Relaxed crystal structures

W3Re3Si2B (P-62m), relaxed in r2SCAN:
{"group": "P-62m", "cell": {"a": 6.684, "c": 3.098}, "sites": [["Re", "3f", 0.2493, 0, 0], ["W", "3g", 0.6035, 0, 0.5], ["Si", "2c", "1/3", "2/3", 0], ["B", "1b", 0, 0, 0.5]]}

V3Re3Si2B (P-62m), relaxed in r2SCAN:
{"group": "P-62m", "cell": {"a": 6.54, "c": 3.045}, "sites": [["Re", "3f", 0.2482, 0, 0], ["V", "3g", 0.6058, 0, 0.5], ["Si", "2c", "1/3", "2/3", 0], ["B", "1b", 0, 0, 0.5]]}

Ta3Re3SiB2 (P-62m), relaxed in r2SCAN:
{"group": "P-62m", "cell": {"a": 6.567, "c": 3.219}, "sites": [["Re", "3f", 0.2642, 0, 0], ["Ta", "3g", 0.5859, 0, 0.5], ["B", "2c", "1/3", "2/3", 0], ["Si", "1b", 0, 0, 0.5]]}

Ta3Re3BeSi2 (P-62m), relaxed in r2SCAN:
{"group": "P-62m", "cell": {"a": 6.71, "c": 3.269}, "sites": [["Re", "3f", 0.2489, 0, 0], ["Ta", "3g", 0.6053, 0, 0.5], ["Si", "2c", "1/3", "2/3", 0], ["Be", "1b", 0, 0, 0.5]]}

V3Mn3BeSi2 (P-62m), relaxed in r2SCAN:
{"group": "P-62m", "cell": {"a": 6.422, "c": 3.168}, "sites": [["Mn", "3f", 0.2453, 0, 0], ["V", "3g", 0.6072, 0, 0.5], ["Si", "2c", "1/3", "2/3", 0], ["Be", "1b", 0, 0, 0.5]]}

W3Re3Be2Si (P-62m), relaxed in r2SCAN:
{"group": "P-62m", "cell": {"a": 6.715, "c": 3.063}, "sites": [["Re", "3f", 0.2687, 0, 0], ["W", "3g", 0.5968, 0, 0.5], ["Be", "2c", "1/3", "2/3", 0], ["Si", "1b", 0, 0, 0.5]]}

V3Re3BeSi2 (P-62m), relaxed in r2SCAN:
{"group": "P-62m", "cell": {"a": 6.571, "c": 3.073}, "sites": [["Re", "3f", 0.254, 0, 0], ["V", "3g", 0.607, 0, 0.5], ["Si", "2c", "1/3", "2/3", 0], ["Be", "1b", 0, 0, 0.5]]}
